Relaxed structures: Fm-3m NdSb(100) on Fm-3m PaAs(100)

4 cells of NdSb(100) on 5 of PaAs(100), with [01-1] along [01-3]; the film is strained by +1.0% and +1.0% in the plane and +0.0% along its normal. The learned potential PET-MAD placed the film on the substrate, for up to three pairs of terminations. DFT then relaxed up to 6 Å on each side of the interface, with the rest of the substrate held and the rest of the film rigid, and the same atoms of each slab alone.

The interface (20 As, 16 Nd, 20 Pa and 16 Sb atoms), relaxed in r2SCAN+rVV10:
72
Lattice="4.0782 8.1564 0 -8.1564 4.0782 0 0 0 35.84" pbc="T T F"
As -4.073 4.049 7.104
As 0.005 4.049 7.104
As -4.073 8.127 7.104
As 0.005 8.127 7.104
As -4.073 12.205 7.104
Pa -2.029 2.017 7.474
Pa -6.107 6.095 7.474
Pa -2.029 6.095 7.474
Pa 2.049 6.095 7.474
Pa -2.029 10.173 7.474
Pa -8.145 4.078 10.104
Pa -4.067 4.078 10.104
Pa 0.011 4.078 10.104
Pa -4.067 8.156 10.104
Pa 0.011 8.156 10.104
As -2.033 2.04 10.213
As -6.111 6.118 10.213
As -2.033 6.118 10.213
As 2.045 6.118 10.213
As -2.033 10.197 10.213
As 0.006 0.015 12.975
As -4.087 4.092 13.009
As -0.007 4.1 12.987
Pa 2.031 6.14 13.021
As -4.099 8.173 12.959
As -0.008 8.177 13.021
Pa -2.047 2.05 13.084
Pa -6.125 6.137 13.058
Pa -2.045 6.139 13.081
Pa -2.05 10.212 13.063
Pa -0.025 3.974 15.842
Pa -3.896 8.223 15.772
Pa 3.88 8.219 15.796
Pa -4.106 4.214 15.902
As 2.021 6.006 15.897
Pa -0.053 8.156 15.904
As -2.201 2.092 16.041
As -1.966 6.074 16.039
As -6.087 6.193 16.013
As -2.079 10.404 16.004
Sb -2.143 8.789 18.836
Sb -0.044 2.822 18.919
Sb 2.014 7.036 18.876
Sb -4.149 4.811 19.008
Nd -3.046 1.827 19.074
Nd -7.095 3.728 19.094
Nd -1.14 5.856 19.065
Nd -5.245 7.903 19.076
Sb -3.14 1.806 22.192
Nd -0.077 2.824 22.165
Sb -7.202 3.828 22.175
Nd -4.141 4.854 22.185
Sb -1.077 5.874 22.185
Nd 1.966 6.921 22.161
Sb -5.173 7.929 22.166
Nd -2.107 8.914 22.155
Sb -0.074 2.822 25.331
Sb -4.152 4.862 25.331
Sb 1.965 6.901 25.331
Sb -2.113 8.94 25.331
Nd -3.127 1.801 25.352
Nd -7.206 3.84 25.352
Nd -1.088 5.879 25.352
Nd -5.167 7.918 25.352
Nd -0.07 2.825 28.497
Nd -4.148 4.864 28.497
Nd 1.969 6.904 28.497
Nd -2.109 8.943 28.497
Sb -3.132 1.806 28.66
Sb -7.21 3.845 28.66
Sb -1.093 5.885 28.66
Sb -5.171 7.924 28.66

The strained slab of Fm-3m NdSb(100) alone (16 Nd and 16 Sb atoms), relaxed in r2SCAN+rVV10:
32
Lattice="4.0782 8.1564 0 -8.1564 4.0782 0 0 0 23.04" pbc="T T F"
Sb -0.105 2.849 6.714
Sb -4.183 4.889 6.714
Sb 1.934 6.928 6.714
Sb -2.144 8.967 6.714
Nd -3.163 1.83 6.89
Nd -7.241 3.869 6.89
Nd -1.124 5.908 6.89
Nd -5.202 7.947 6.89
Nd -0.103 2.845 9.943
Nd -4.181 4.884 9.943
Nd 1.936 6.923 9.943
Nd -2.142 8.962 9.943
Sb -3.162 1.825 9.991
Sb -7.24 3.865 9.991
Sb -1.123 5.904 9.991
Sb -5.201 7.943 9.991
Sb -0.105 2.84 13.141
Sb -4.183 4.879 13.141
Sb 1.934 6.918 13.141
Sb -2.144 8.958 13.141
Nd -3.158 1.818 13.162
Nd -7.236 3.858 13.162
Nd -1.119 5.897 13.162
Nd -5.197 7.936 13.162
Nd -0.101 2.843 16.307
Nd -4.179 4.882 16.307
Nd 1.938 6.921 16.307
Nd -2.14 8.96 16.307
Sb -3.163 1.824 16.47
Sb -7.241 3.863 16.47
Sb -1.124 5.902 16.47
Sb -5.202 7.941 16.47
